Relaxed point defects in Ca3MgSb2N6 (C2/m)

Each is one defect in a periodic cell, named by the atoms that it adds and removes. Nearby atoms may have rearranged, and its site needn't be the most stable one. Unless it was free, the lattice is the bulk crystal's, which may come from another functional.

N in place of one Mg atom (Ca18Mg5N37Sb12, charge -4, atomic moments summing to 0.7 μB), loosely relaxed in r2SCAN+rVV10:
72
Lattice="0 -9.7455 0 6.5661 -4.8728 5.4709 -3.7463 0 10.95" pbc="T T T"
Ca -0.007 -6.427 0.116
N 0.875 -8.213 1.368
N 1.16 -4.76 1.427
N 0.9 -1.68 1.5
Mg 1.883 -9.745 2.718
Sb 1.925 -6.427 2.659
Sb 1.866 -3.228 2.714
Sb -0.918 -1.646 2.717
N 2.897 -11.413 3.893
N -0.069 -9.772 3.876
N 2.813 -4.749 3.911
N 0.203 -2.926 3.93
N 2.994 -8.196 3.995
N -0.685 -5.418 4.041
N -0.116 -6.577 4.189
Ca -1.706 -3.525 5.162
Ca 0.976 -8.168 5.381
Ca 3.709 -6.425 5.405
Ca 3.746 -3.286 5.449
Ca 0.985 -11.256 5.502
Ca 6.515 -8.191 5.533
Ca 0.974 -4.835 5.484
Ca 3.836 -9.747 5.59
N 4.551 -11.529 6.991
N 1.913 -9.708 7.003
N -1.008 -8.071 7.045
N 4.574 -7.924 6.988
N 1.805 -6.568 7.024
N 4.73 -4.89 7.044
N 1.81 -3.165 7.04
N -1.005 -1.745 6.981
N -0.867 -4.881 7.103
Sb 5.616 -13.027 8.143
Sb 2.823 -11.355 8.229
Mg 0.002 -9.736 8.203
Sb 2.797 -8.124 8.181
Sb -0.005 -6.504 8.203
Mg -2.812 -4.865 8.235
Mg 2.808 -4.865 8.209
Sb -0.014 -3.24 8.192
N -1.952 -9.769 9.345
N 3.704 -12.928 9.412
N 0.916 -11.444 9.368
N 3.323 -9.72 9.405
N 0.933 -8.015 9.367
N -1.846 -6.567 9.39
N 3.802 -6.591 9.391
N 0.892 -4.877 9.362
N -1.847 -3.172 9.376
Ca 1.935 -6.488 10.927
Ca -0.889 -4.877 10.897
Ca 4.703 -4.886 10.902
Ca 1.852 -3.298 10.931
Ca -0.969 -11.326 10.952
Ca 4.57 -11.327 11.023
Ca 1.809 -9.726 11.016
Ca -0.967 -8.176 10.956
N 2.739 -11.448 12.532
N 0.054 -9.759 12.531
N 2.777 -8.089 12.51
N 0.038 -6.583 12.469
N 2.892 -4.88 12.494
N -0.004 -3.155 12.493
Sb 3.757 -6.537 13.638
Sb 3.751 -13.002 13.696
Sb 0.937 -11.374 13.713
Sb 0.939 -8.152 13.721
Mg 0.948 -4.859 13.658
N 1.931 -6.577 14.828
N 1.942 -12.919 14.861
N 1.858 -9.772 14.856
Ca 2.779 -4.917 16.38

Ca in place of one N atom (Ca19Mg6N35Sb12, charge +1), loosely relaxed in r2SCAN+rVV10:
72
Lattice="0 -9.7455 0 6.5661 -4.8728 5.4709 -3.7463 0 10.95" pbc="T T T"
N 0.992 -4.782 1.53
N 0.939 -1.727 1.554
Ca 0.691 -9.2 1.713
Sb 1.891 -6.461 2.619
Sb 1.884 -3.273 2.736
Sb -0.926 -1.635 2.739
Mg -0.951 -4.744 2.795
Mg 2.31 -9.975 3.241
N 2.747 -4.922 3.836
N 0.168 -9.856 3.905
N 2.904 -8.119 3.935
N 0.064 -3.165 3.915
N 2.984 -11.623 4.022
N -0.09 -6.327 4.106
Ca -1.793 -9.707 5.416
Ca 0.915 -8.122 5.416
Ca -1.855 -3.292 5.449
Ca 0.955 -11.367 5.54
Ca 6.559 -11.244 5.478
Ca 6.545 -8.154 5.472
Ca 3.672 -6.499 5.471
Ca 0.962 -4.83 5.484
Ca 3.791 -9.686 5.607
Ca 3.811 -3.343 5.621
N 4.898 -5.031 6.881
N 1.836 -6.539 7.047
N -0.969 -1.69 7.037
N 4.498 -11.238 7.081
N 1.877 -9.683 7.051
N 4.643 -8.052 7.072
N -0.978 -8.019 7.052
N -0.848 -4.84 7.085
N 1.856 -3.16 7.106
Sb -2.779 -1.681 8.139
Sb 2.697 -11.252 8.239
Mg -0.015 -9.71 8.198
Sb -2.765 -8.11 8.216
Sb 2.8 -8.071 8.221
Sb 0.021 -6.456 8.205
Mg -2.813 -4.861 8.23
Mg 2.837 -4.846 8.223
Sb 0.008 -3.246 8.237
Sb 5.45 -12.533 8.361
N 3.733 -12.833 9.433
N 0.937 -11.402 9.412
N -1.935 -9.712 9.426
N 3.594 -9.674 9.415
N 1.001 -7.998 9.383
N -1.844 -6.547 9.407
N 3.828 -6.502 9.387
N 0.879 -4.849 9.391
N -1.843 -3.161 9.379
Ca -0.782 -8.107 10.837
Ca 1.947 -6.411 10.933
Ca -0.929 -4.85 10.935
Ca -0.948 -11.315 10.968
Ca 4.642 -11.231 11.043
Ca 1.852 -9.741 10.998
Ca 1.884 -3.29 10.955
N 0.068 -6.554 12.434
N 2.76 -11.445 12.538
N 2.803 -8.095 12.469
N 2.951 -4.868 12.529
N -0.005 -3.187 12.523
N -0.024 -9.742 12.563
Sb 0.931 -8.141 13.646
Mg 0.881 -4.914 13.567
Sb 0.997 -11.45 13.726
N 1.873 -6.671 14.745
N 1.79 -9.775 14.85
N 1.97 -12.913 14.893
Ca 2.572 -5.067 15.922

Ca in place of one N atom (Ca19Mg6N35Sb12, charge +3), loosely relaxed in r2SCAN+rVV10:
72
Lattice="0 -9.7455 0 6.5661 -4.8728 5.4709 -3.7463 0 10.95" pbc="T T T"
Ca 0.937 -9.324 1.458
N 0.916 -1.767 1.55
N 0.975 -4.819 1.558
Sb 1.839 -6.484 2.658
Sb 1.881 -3.277 2.734
Sb -0.907 -1.631 2.738
Mg -0.921 -4.82 2.78
Mg 2.305 -9.868 3.327
N 0.104 -9.652 3.783
N 2.725 -4.917 3.849
N 0.058 -3.131 3.92
N 2.929 -11.577 4.003
N 2.896 -8.05 3.962
N -0.048 -6.496 4.012
Ca 0.941 -11.338 5.537
Ca -1.826 -9.727 5.489
Ca 0.942 -8.106 5.505
Ca 3.692 -6.448 5.469
Ca 0.931 -4.849 5.455
Ca 3.758 -3.306 5.553
Ca 3.862 -9.713 5.654
N 1.945 -9.713 7.032
N 4.665 -7.99 7.045
N 1.861 -6.512 7.041
N -0.852 -4.842 7.049
N 5.046 -4.774 6.982
N -0.97 -1.676 7.038
N 4.658 -11.403 7.078
N -0.973 -8.033 7.051
N 1.855 -3.156 7.074
Sb 2.74 -11.297 8.239
Mg 0.006 -9.723 8.198
Sb -2.786 -8.082 8.204
Sb 2.822 -8.065 8.216
Sb 0.011 -6.444 8.189
Sb -0.001 -3.243 8.218
Mg 2.756 -4.84 8.258
Sb 5.457 -12.821 8.391
N 3.733 -12.906 9.441
N 0.962 -11.409 9.392
N 3.645 -9.702 9.372
N 1.033 -7.998 9.351
N -1.849 -6.537 9.383
N 3.847 -6.477 9.358
N 0.856 -4.848 9.379
N -1.85 -3.167 9.355
N -1.977 -9.694 9.471
Ca -0.738 -8.086 10.769
Ca -0.931 -11.337 10.918
Ca 4.694 -8.158 10.919
Ca 1.934 -6.405 10.932
Ca -0.953 -4.858 10.93
Ca 4.648 -11.259 11.013
Ca 1.86 -9.742 10.978
Ca 1.859 -3.293 10.965
N 0.014 -6.565 12.434
N 2.749 -11.43 12.503
N 2.783 -8.084 12.453
N 2.927 -4.865 12.549
N -0.04 -3.178 12.512
N -0.097 -9.717 12.553
Mg 0.833 -4.906 13.532
Sb 0.911 -8.128 13.627
Sb 3.769 -6.559 13.607
Sb 0.959 -11.415 13.693
Mg 3.741 -9.73 13.666
N 1.851 -6.676 14.741
N 1.92 -12.872 14.844
N 1.759 -9.759 14.819
Ca 2.488 -5.002 15.83
Ca 2.819 -11.252 16.382
Ca 2.817 -8.161 16.384

Ca in place of one N atom (Ca19Mg6N35Sb12, charge +5), loosely relaxed in r2SCAN+rVV10:
72
Lattice="0 -9.7455 0 6.5661 -4.8728 5.4709 -3.7463 0 10.95" pbc="T T T"
Ca 1.039 -9.262 1.461
N 0.91 -1.718 1.536
N 1.012 -4.889 1.6
Sb 1.897 -3.204 2.748
Sb -0.898 -1.623 2.735
Sb 1.978 -6.307 2.848
Mg -0.902 -4.844 2.754
Mg 2.291 -9.851 3.38
N 0.091 -9.651 3.778
N 0.074 -6.578 3.836
N 2.826 -7.976 3.898
N 2.786 -4.818 3.943
N 0.079 -3.135 3.901
N 2.934 -11.552 4.017
Ca -1.841 -9.743 5.51
Ca 0.928 -8.129 5.537
Ca 3.715 -6.453 5.525
Ca 0.95 -4.814 5.51
Ca 0.929 -11.343 5.553
Ca 3.77 -3.292 5.557
Ca 3.873 -9.747 5.687
N 1.951 -9.72 7.027
N -0.979 -8.037 7.041
N 4.689 -8.005 7.04
N 1.859 -6.513 7.026
N -0.862 -4.851 7.033
N 5.061 -4.765 6.982
N -0.985 -1.687 7.038
N 4.697 -11.441 7.088
N 1.854 -3.162 7.081
Sb 2.725 -11.308 8.242
Mg 0.003 -9.739 8.186
Sb -2.798 -8.094 8.2
Sb 2.835 -8.072 8.205
Sb 0.01 -6.447 8.178
Sb -0.016 -3.242 8.22
Mg 2.723 -4.852 8.268
Sb 5.393 -12.915 8.385
N 1.052 -8.008 9.334
N 3.845 -6.483 9.344
N -1.87 -3.175 9.348
N 0.953 -11.411 9.389
N 3.666 -9.727 9.359
N -1.853 -6.549 9.376
N 0.84 -4.856 9.377
N 3.718 -12.911 9.463
N -1.988 -9.696 9.466
Ca -0.703 -8.117 10.69
Ca -0.931 -11.341 10.899
Ca 4.686 -8.163 10.909
Ca 1.93 -6.405 10.909
Ca -0.971 -4.858 10.904
Ca 4.646 -11.271 11.009
Ca 1.863 -9.755 10.967
Ca 1.843 -3.294 10.966
N 2.743 -8.073 12.441
N 2.748 -11.428 12.5
N -0.147 -6.608 12.464
N 2.895 -4.88 12.544
N -0.059 -3.176 12.521
N -0.118 -9.715 12.568
Mg 3.738 -9.73 13.646
Sb 0.908 -8.148 13.622
Sb 3.75 -6.562 13.605
Mg 0.877 -4.852 13.555
Sb 0.953 -11.41 13.688
N 1.814 -6.673 14.729
N 1.924 -12.878 14.839
N 1.737 -9.748 14.818
Ca 2.49 -5.024 15.858
Ca 2.803 -11.229 16.307
Ca 2.826 -8.158 16.385

Ca in place of one N atom (Ca19Mg6N35Sb12, charge -1), loosely relaxed in r2SCAN+rVV10:
72
Lattice="0 -9.7455 0 6.5661 -4.8728 5.4709 -3.7463 0 10.95" pbc="T T T"
N 0.998 -4.789 1.534
N 0.93 -1.739 1.551
Ca 0.697 -9.182 1.834
Sb 1.882 -6.481 2.579
Sb 1.89 -3.269 2.734
Mg -0.954 -4.737 2.819
Sb -0.918 -1.63 2.752
Mg 2.342 -9.988 3.283
N 2.762 -4.898 3.841
N 0.068 -3.167 3.915
N 2.996 -11.646 4.048
N 0.179 -9.9 3.99
N 3.012 -8.208 4.044
N -0.215 -6.248 4.18
Ca -1.784 -9.709 5.401
Ca 0.93 -8.102 5.368
Ca -1.85 -3.301 5.443
Ca 0.979 -11.377 5.545
Ca 6.54 -8.164 5.463
Ca 3.703 -6.493 5.455
Ca 0.967 -4.832 5.472
Ca 3.829 -9.714 5.632
Ca 3.856 -3.349 5.641
N 4.88 -5.057 6.915
N 1.88 -9.688 7.046
N -0.978 -8.028 7.018
N 1.841 -6.534 7.03
N -0.956 -1.709 7.017
N 4.495 -11.246 7.129
N 4.652 -8.059 7.09
N -0.84 -4.823 7.076
N 1.865 -3.169 7.115
Sb -2.778 -1.665 8.129
Mg -0.021 -9.71 8.17
Sb -2.773 -8.109 8.184
Sb 2.795 -8.067 8.212
Sb 0.016 -6.459 8.181
Mg 2.855 -4.849 8.218
Sb 0.005 -3.244 8.229
Sb 2.685 -11.257 8.255
Sb 5.472 -12.502 8.411
N -1.927 -9.75 9.334
N -1.822 -6.531 9.331
N 3.71 -12.827 9.443
N 0.92 -11.393 9.413
N 3.556 -9.661 9.421
N 0.989 -7.991 9.359
N 3.822 -6.509 9.394
N 0.879 -4.852 9.381
N -1.844 -3.162 9.375
Ca -0.85 -8.113 10.823
Ca 1.933 -6.42 10.931
Ca -0.944 -4.865 10.915
Ca 1.867 -3.295 10.948
Ca -0.968 -11.315 10.963
Ca 1.813 -9.712 10.997
Ca 4.597 -11.219 11.069
N 0.06 -6.546 12.434
N 2.74 -11.425 12.498
N 2.815 -8.087 12.453
N 2.944 -4.863 12.484
N -0.036 -3.199 12.478
N -0.059 -9.739 12.566
Mg 0.891 -4.901 13.577
Sb 0.991 -11.45 13.701
Mg 3.75 -9.728 13.691
Sb 0.931 -8.138 13.681
N 1.941 -12.917 14.805
N 1.824 -9.789 14.826
N 1.912 -6.629 14.765
Ca 2.643 -4.971 15.992
Ca 2.818 -11.293 16.411

Ca in place of one N atom (Ca19Mg6N35Sb12, charge -3), loosely relaxed in r2SCAN+rVV10:
72
Lattice="0 -9.7455 0 6.5661 -4.8728 5.4709 -3.7463 0 10.95" pbc="T T T"
Ca -0.025 -9.746 0.139
Ca -0.02 -3.366 0.14
N 1.215 -8.037 1.369
N 0.974 -1.865 1.418
N 0.898 -4.877 1.62
Sb 1.71 -6.391 2.8
Sb 1.805 -3.245 2.769
Ca 1.254 -9.944 2.973
Sb -1.023 -8.105 3.021
N 2.726 -4.876 3.9
N 2.844 -11.495 3.978
N 2.384 -8.043 4.049
N -0.09 -6.382 3.996
N 0.109 -3.282 4.037
Ca 3.696 -6.555 5.341
Ca 3.656 -9.709 5.379
Ca -1.823 -3.315 5.425
Ca 0.977 -4.891 5.518
Ca 3.74 -3.327 5.538
Ca 6.482 -11.424 5.631
Ca 0.796 -8.099 5.641
Ca 0.919 -1.669 5.57
N 4.403 -5.045 6.853
N 4.468 -11.299 6.99
N -0.949 -1.675 7.027
N 1.866 -9.738 7.075
N -1.077 -8.063 7.077
N 4.542 -8.095 7.07
N 1.75 -6.582 7.108
N -0.856 -4.885 7.062
N 1.784 -3.193 7.086
Sb 2.771 -11.351 8.206
Mg -0.009 -9.759 8.213
Mg 5.531 -9.717 8.248
Sb 2.715 -8.142 8.244
Sb -0.038 -6.493 8.233
Sb 5.32 -6.441 8.158
Mg -2.714 -4.939 8.247
Mg 2.719 -4.897 8.189
Sb -0.001 -3.263 8.247
Sb -2.673 -1.565 8.23
N 0.947 -11.436 9.394
N -1.935 -9.734 9.365
N 3.612 -9.728 9.406
N 0.95 -8.088 9.4
N -1.856 -6.538 9.355
N 0.807 -4.885 9.416
N -1.803 -3.184 9.358
N 3.653 -12.887 9.454
N 3.593 -6.61 9.451
Ca -0.943 -8.147 10.673
Ca 4.609 -4.923 10.932
Ca 4.636 -11.304 10.979
Ca 1.854 -9.77 10.985
Ca -1.028 -4.881 11.004
Ca 1.809 -3.325 10.973
Ca -0.968 -1.629 10.956
Ca 1.778 -6.486 11.052
N 0.095 -10.011 12.403
N -0.148 -6.476 12.44
N 2.74 -11.478 12.522
N 2.983 -8.063 12.523
N 2.884 -4.9 12.541
N -0.04 -3.26 12.552
Mg -0.717 -8.396 13.118
Sb 3.694 -12.982 13.688
Sb 0.89 -11.428 13.678
Mg 0.88 -4.915 13.669
Sb 1.501 -8.153 13.92
N 1.907 -12.959 14.877
N 2.023 -9.888 14.974
N 2.171 -6.519 14.967

Ca in place of one N atom (Ca19Mg6N35Sb12, charge +2, atomic moments summing to 0.7 μB), loosely relaxed in r2SCAN+rVV10:
72
Lattice="0 -9.7455 0 6.5661 -4.8728 5.4709 -3.7463 0 10.95" pbc="T T T"
N 0.993 -4.793 1.548
Ca 0.738 -9.242 1.634
N 0.932 -1.728 1.566
Sb 1.881 -6.474 2.629
Sb 1.886 -3.271 2.742
Sb -0.93 -1.641 2.748
Mg -0.934 -4.772 2.792
Mg 2.321 -9.936 3.252
N 2.735 -4.923 3.844
N 0.124 -9.768 3.865
N 2.898 -8.095 3.944
N 0.061 -3.149 3.923
N 2.961 -11.601 4.021
N -0.078 -6.4 4.08
Ca 0.95 -11.349 5.538
Ca -1.813 -9.719 5.463
Ca 6.558 -8.153 5.464
Ca 0.93 -8.115 5.457
Ca 3.683 -6.476 5.473
Ca 0.948 -4.839 5.478
Ca -1.863 -3.292 5.457
Ca 3.82 -9.7 5.628
Ca 3.788 -3.33 5.595
N 4.935 -4.932 6.932
N 1.909 -9.695 7.047
N 1.847 -6.531 7.048
N -0.965 -1.686 7.04
N 4.576 -11.316 7.083
N -0.974 -8.024 7.057
N 4.655 -8.028 7.062
N -0.849 -4.84 7.077
N 1.858 -3.156 7.097
Sb -2.781 -1.684 8.139
Sb 2.707 -11.269 8.241
Mg -0.007 -9.715 8.204
Sb -2.774 -8.099 8.216
Sb 2.807 -8.069 8.222
Sb 0.021 -6.45 8.207
Mg 2.807 -4.849 8.238
Sb 0.005 -3.246 8.235
Sb 5.443 -12.649 8.407
N 3.726 -12.862 9.447
N 0.946 -11.406 9.409
N -1.946 -9.708 9.433
N 3.618 -9.689 9.394
N 1.013 -8 9.375
N -1.842 -6.545 9.401
N 3.834 -6.496 9.384
N 0.875 -4.847 9.391
N -1.844 -3.161 9.376
Ca -0.77 -8.106 10.82
Ca 1.939 -6.41 10.938
Ca -0.934 -4.852 10.934
Ca -0.945 -11.317 10.958
Ca 4.639 -11.238 11.05
Ca 1.857 -9.741 10.99
Ca 1.87 -3.291 10.968
N 0.045 -6.558 12.44
N 2.756 -11.439 12.531
N 2.795 -8.09 12.468
N 2.938 -4.868 12.544
N -0.019 -3.181 12.526
N -0.035 -9.736 12.56
Sb 0.929 -8.139 13.641
Mg 0.865 -4.91 13.56
Sb 0.988 -11.438 13.719
Mg 3.75 -9.731 13.696
N 1.862 -6.673 14.748
N 1.781 -9.767 14.846
N 1.952 -12.9 14.885
Ca 2.55 -5.045 15.882
Ca 2.821 -11.239 16.408

Ca in place of one N atom (Ca19Mg6N35Sb12, charge +4, atomic moments summing to 0.5 μB), loosely relaxed in r2SCAN+rVV10:
72
Lattice="0 -9.7455 0 6.5661 -4.8728 5.4709 -3.7463 0 10.95" pbc="T T T"
Ca 0.966 -9.311 1.47
N 0.918 -1.757 1.543
N 0.997 -4.85 1.582
Sb 1.89 -3.242 2.746
Sb -0.898 -1.63 2.738
Sb 1.912 -6.394 2.756
Mg -0.915 -4.828 2.765
Mg 2.311 -9.862 3.337
N 0.099 -9.648 3.779
N 2.857 -8.009 3.923
N 0.011 -6.528 3.932
N 2.754 -4.872 3.895
N 0.065 -3.135 3.915
N 2.931 -11.564 4.011
Ca 0.934 -11.339 5.541
Ca -1.834 -9.731 5.496
Ca 0.936 -8.118 5.52
Ca 3.704 -6.45 5.496
Ca 0.943 -4.832 5.481
Ca 3.76 -3.301 5.552
Ca 3.866 -9.727 5.668
N 1.945 -9.716 7.028
N -0.974 -8.035 7.044
N 4.675 -7.996 7.046
N 1.86 -6.514 7.038
N -0.854 -4.848 7.041
N 5.049 -4.771 6.981
N -0.979 -1.679 7.035
N 4.668 -11.418 7.083
N 1.853 -3.159 7.076
Sb 2.729 -11.301 8.239
Mg 0.003 -9.73 8.194
Sb -2.789 -8.089 8.198
Sb 2.824 -8.072 8.211
Sb 0.01 -6.448 8.186
Sb -0.009 -3.238 8.218
Mg 2.743 -4.846 8.262
Sb 5.42 -12.864 8.386
N 1.038 -8.005 9.347
N 3.846 -6.482 9.349
N 0.956 -11.41 9.391
N 3.656 -9.715 9.366
N -1.853 -6.542 9.377
N 0.848 -4.85 9.376
N -1.858 -3.17 9.352
N 3.725 -12.906 9.451
N -1.978 -9.696 9.463
Ca -0.731 -8.099 10.739
Ca -0.93 -11.337 10.911
Ca 4.688 -8.162 10.917
Ca 1.927 -6.404 10.921
Ca -0.964 -4.856 10.914
Ca 4.65 -11.267 11.009
Ca 1.864 -9.75 10.971
Ca 1.853 -3.292 10.963
N 2.762 -8.076 12.448
N 2.75 -11.429 12.503
N -0.056 -6.575 12.456
N 2.911 -4.875 12.545
N -0.048 -3.179 12.515
N -0.098 -9.713 12.556
Mg 0.852 -4.883 13.541
Sb 0.915 -8.138 13.626
Sb 3.763 -6.558 13.609
Sb 0.955 -11.414 13.689
Mg 3.742 -9.731 13.657
N 1.836 -6.677 14.74
N 1.924 -12.872 14.839
N 1.75 -9.756 14.819
Ca 2.492 -5.009 15.837
Ca 2.816 -11.247 16.359
Ca 2.821 -8.163 16.385

Ca in place of one Sb atom (Ca19Mg6N36Sb11, charge -3), relaxed in r2SCAN+rVV10:
72
Lattice="0 -9.7455 0 6.5661 -4.8728 5.4709 -3.7463 0 10.95" pbc="T T T"
Ca 0.009 -9.717 0.061
N 1.066 -8.032 1.442
N 0.913 -1.707 1.546
N 1.011 -4.858 1.551
Mg 1.849 -9.731 2.729
Ca -0.936 -8.11 2.736
Sb 1.825 -6.525 2.73
Mg -0.936 -4.889 2.737
Sb 1.873 -3.252 2.747
Sb -0.936 -1.573 2.739
N 2.877 -11.454 3.902
N 2.859 -8.061 3.878
N 2.782 -4.851 3.876
N 0.049 -3.192 3.903
N -0.002 -9.888 4.001
N 0.143 -6.43 4.014
Ca 0.909 -8.184 5.418
Ca -1.838 -6.452 5.419
Ca 3.725 -6.476 5.448
Ca 0.969 -11.349 5.496
Ca 6.532 -11.328 5.529
Ca 3.708 -9.725 5.461
Ca 6.535 -8.171 5.495
Ca 0.986 -4.853 5.482
Ca -1.845 -3.297 5.452
Ca 3.783 -3.312 5.527
N 4.549 -11.307 6.928
N 4.698 -5.021 6.945
N -0.987 -8.051 7.041
N 4.643 -8.072 7.041
N 1.818 -6.589 7.044
N -0.989 -1.708 7.043
N 1.911 -9.731 7.069
N -0.855 -4.868 7.052
N 1.834 -3.194 7.067
Sb 2.868 -11.396 8.215
Mg 0.008 -9.75 8.201
Sb -2.809 -8.114 8.213
Sb 2.822 -8.126 8.197
Sb 0.005 -6.501 8.202
Mg -2.809 -4.875 8.213
Mg 2.845 -4.859 8.217
Sb 0.007 -3.238 8.226
Sb -2.809 -1.627 8.213
N 0.931 -11.414 9.392
N -1.951 -9.741 9.371
N 3.683 -9.724 9.395
N 0.996 -8.041 9.39
N -1.826 -6.559 9.373
N 3.782 -6.572 9.4
N 0.842 -4.882 9.382
N -1.84 -3.178 9.397
N 3.629 -12.899 9.503
Ca 4.687 -14.586 10.884
Ca 1.89 -9.763 10.93
Ca -0.891 -8.162 10.934
Ca 1.9 -6.437 10.941
Ca -0.948 -11.31 10.955
Ca -0.942 -4.892 10.965
Ca 1.837 -3.288 10.96
N 2.774 -11.441 12.523
N 0.107 -9.762 12.512
N 2.788 -8.06 12.498
N 0.017 -6.55 12.505
N 2.9 -4.875 12.525
N -0.048 -3.177 12.505
Sb 0.942 -11.373 13.695
Sb 0.941 -8.112 13.669
Mg 0.941 -4.877 13.694
N 1.805 -9.732 14.842
N 1.934 -12.915 14.855
N 1.938 -6.572 14.854

Ca in place of one Sb atom (Ca19Mg6N36Sb11, charge -2, atomic moments summing to 0.7 μB), loosely relaxed in r2SCAN+rVV10:
72
Lattice="0 -9.7455 0 6.5661 -4.8728 5.4709 -3.7463 0 10.95" pbc="T T T"
Ca 0.008 -9.716 0.048
Ca -0.007 -6.449 0.031
N 1.055 -8.028 1.449
N 1.007 -4.856 1.561
N 0.903 -1.705 1.554
Mg 1.865 -9.733 2.72
Sb 1.838 -6.522 2.722
Mg -0.937 -4.88 2.737
Sb 1.878 -3.249 2.747
N 2.872 -11.45 3.909
N 2.858 -8.067 3.882
N 2.777 -4.852 3.879
N 0.051 -3.174 3.909
N 0.011 -9.886 3.984
N 0.144 -6.436 4.011
Ca 3.709 -9.722 5.437
Ca 0.922 -8.169 5.448
Ca -1.852 -6.452 5.436
Ca 3.727 -6.475 5.433
Ca 0.972 -11.349 5.521
Ca 6.543 -8.17 5.484
Ca 0.992 -4.854 5.502
Ca -1.851 -3.299 5.461
Ca 3.778 -3.32 5.503
N 4.553 -11.306 6.948
N 4.687 -5.011 6.944
N -0.983 -8.054 7.037
N 4.639 -8.081 7.032
N 1.821 -6.587 7.043
N -0.986 -1.704 7.04
N 1.925 -9.737 7.06
N -0.856 -4.869 7.051
N 1.834 -3.186 7.065
Ca 5.62 -12.994 8.205
Sb 2.844 -11.403 8.246
Mg 0.005 -9.75 8.205
Sb -2.809 -8.115 8.212
Sb 2.819 -8.126 8.197
Sb 0.003 -6.502 8.203
Sb 5.613 -6.463 8.181
Mg -2.808 -4.876 8.211
Mg 2.839 -4.863 8.221
Sb -0.004 -3.242 8.227
Sb -2.809 -1.624 8.214
N 0.933 -11.416 9.391
N -1.951 -9.74 9.371
N 3.684 -9.729 9.387
N 1.001 -8.043 9.385
N -1.824 -6.56 9.374
N 3.794 -6.573 9.392
N 0.844 -4.881 9.378
N -1.84 -3.177 9.396
N 3.635 -12.907 9.502
Ca 4.678 -14.589 10.904
Ca 1.889 -9.759 10.938
Ca -0.888 -8.164 10.931
Ca 1.898 -6.437 10.941
Ca -0.95 -11.308 10.954
Ca -0.94 -4.887 10.965
Ca 1.831 -3.292 10.967
N 2.775 -11.442 12.521
N 0.104 -9.761 12.517
N 2.789 -8.057 12.499
N 0.012 -6.551 12.51
N 2.898 -4.875 12.525
N -0.052 -3.173 12.509
Sb 0.947 -11.374 13.692
Sb 0.948 -8.113 13.668
Mg 0.943 -4.877 13.693
N 1.808 -9.736 14.843
N 1.932 -12.915 14.858
N 1.936 -6.571 14.853

Mg in place of one N atom (Ca18Mg7N35Sb12, charge +1), loosely relaxed in r2SCAN+rVV10:
72
Lattice="0 -9.7455 0 6.5661 -4.8728 5.4709 -3.7463 0 10.95" pbc="T T T"
Ca 0.015 -6.407 0.034
N 1.004 -4.769 1.537
N 0.938 -1.568 1.551
Mg 0.236 -9.353 1.961
Sb 1.949 -6.504 2.659
Sb 1.913 -3.257 2.745
Mg -0.941 -4.734 2.768
Mg 2.274 -9.942 3.048
N 2.762 -4.906 3.85
N 0.1 -9.871 3.938
N 2.912 -8.105 3.907
N 0.068 -3.172 3.899
N 2.971 -11.559 3.996
N -0.05 -6.328 4.061
Ca -1.809 -9.71 5.416
Ca 0.91 -8.143 5.406
Ca 0.97 -11.357 5.512
Ca 3.77 -9.698 5.545
Ca 6.561 -8.132 5.479
Ca 3.691 -6.5 5.467
Ca 0.975 -4.83 5.497
Ca -1.856 -3.295 5.466
Ca 3.824 -3.337 5.591
N 4.855 -5.061 6.9
N 1.875 -9.681 7.045
N -0.971 -8.013 7.034
N 1.831 -6.553 7.044
N -0.954 -1.697 7.019
N 4.497 -11.219 7.063
N 4.638 -8.071 7.063
N -0.843 -4.844 7.084
N 1.864 -3.157 7.096
Sb -2.754 -1.661 8.136
Sb 2.687 -11.245 8.229
Mg -0.022 -9.708 8.191
Sb -2.759 -8.108 8.199
Sb 2.78 -8.087 8.217
Sb 5.578 -6.562 8.239
Sb 0.019 -6.466 8.217
Mg -2.794 -4.859 8.247
Mg 2.841 -4.851 8.21
Sb 0.009 -3.244 8.234
Sb 5.423 -12.484 8.36
N 3.724 -12.807 9.437
N 0.937 -11.399 9.404
N -1.913 -9.728 9.358
N 3.611 -9.678 9.4
N 0.979 -8.009 9.391
N -1.829 -6.562 9.415
N 3.8 -6.529 9.398
N 0.885 -4.847 9.39
N -1.828 -3.152 9.388
Ca -0.853 -8.16 10.908
Ca 1.926 -6.421 10.935
Ca -0.925 -4.856 10.935
Ca -0.948 -11.288 10.974
Ca 1.868 -9.732 10.973
Ca 1.878 -3.282 10.957
Ca 4.652 -11.223 11.053
N 2.783 -11.441 12.535
N 2.82 -8.084 12.48
N 0.062 -6.573 12.455
N 2.941 -4.865 12.514
N -0.008 -3.174 12.522
N 0.099 -9.764 12.566
Mg 0.911 -4.899 13.589
Sb 1.02 -11.422 13.72
Sb 0.989 -8.143 13.656
N 1.903 -6.639 14.764
N 1.968 -12.91 14.88
N 1.832 -9.763 14.878
Ca 2.658 -5.024 15.969
